Relaxed surfaces of PbSbClO3 (R-3)

Miller indices refer to the conventional cell with roughly a = 5.2 Å, c = 28.4 Å. A slab's termination, or an adsorbate's site, needn't be the most stable one. Unless it was free, the lattice is the bulk crystal's, which may come from another functional.

A (0001) slab (4 Cl, 12 O, 4 Pb and 4 Sb atoms), relaxed in r2SCAN+rVV10:
24
Lattice="5.2093 0 0 -2.6046 4.5114 0 0 0 31.9436" pbc="T T F"
Cl 0 0 7.401
Pb 0 3.008 8.42
O 1.687 0.145 10.093
O 4.24 1.389 10.093
O 1.887 2.978 10.093
Sb 0 0 11.128
Sb 2.605 1.504 11.224
O 3.589 0.146 12.273
O 0.936 1.33 12.273
O 3.288 3.036 12.273
Pb 0 3.008 13.946
Cl 2.605 1.504 14.972
Cl 0 3.008 16.972
Pb 2.605 1.504 17.998
O -0.684 1.476 19.671
O 1.668 3.181 19.671
O -0.985 4.366 19.671
Sb 0 3.008 20.72
Sb 0 0 20.816
O 0.718 1.534 21.851
O -1.636 3.123 21.851
O 0.918 4.366 21.851
Pb 2.605 1.504 23.523
Cl 0 0 24.543

A (0001) slab (6 Cl, 18 O, 6 Pb and 6 Sb atoms), relaxed in r2SCAN+rVV10 with the first 12 atoms held:
36
Lattice="5.2093 0 0 -2.6046 4.5114 0 0 0 41.7274" pbc="T T F"
Cl 0 3.008 16.994
Pb 2.605 1.504 18.045
O -0.672 1.485 19.773
O 1.655 3.187 19.773
O -0.983 4.351 19.773
Sb 0 3.008 20.833
Sb 0 0 20.895
O 0.672 1.523 21.954
O -1.622 3.168 21.954
O 0.949 4.332 21.954
Pb 2.605 1.504 23.683
Cl 0 0 24.734
Cl 0 0 7.444
Pb 0 3.008 8.463
O 1.687 0.144 10.135
O 4.241 1.389 10.135
O 1.886 2.978 10.135
Sb 0 0 11.17
Sb 2.605 1.504 11.266
O 3.59 0.148 12.316
O 0.937 1.328 12.316
O 3.286 3.036 12.316
Pb 0 3.008 13.984
Cl 2.605 1.504 15.022
Cl 2.605 1.504 26.706
Pb 0 0 27.743
O -0.937 1.679 29.412
O 1.619 2.86 29.412
O -0.682 4.483 29.412
Sb 2.605 1.504 30.461
Sb 0 3.008 30.558
O 3.323 0.03 31.592
O 0.968 1.618 31.592
O 3.522 2.863 31.592
Pb 0 0 33.265
Cl 0 3.008 34.283
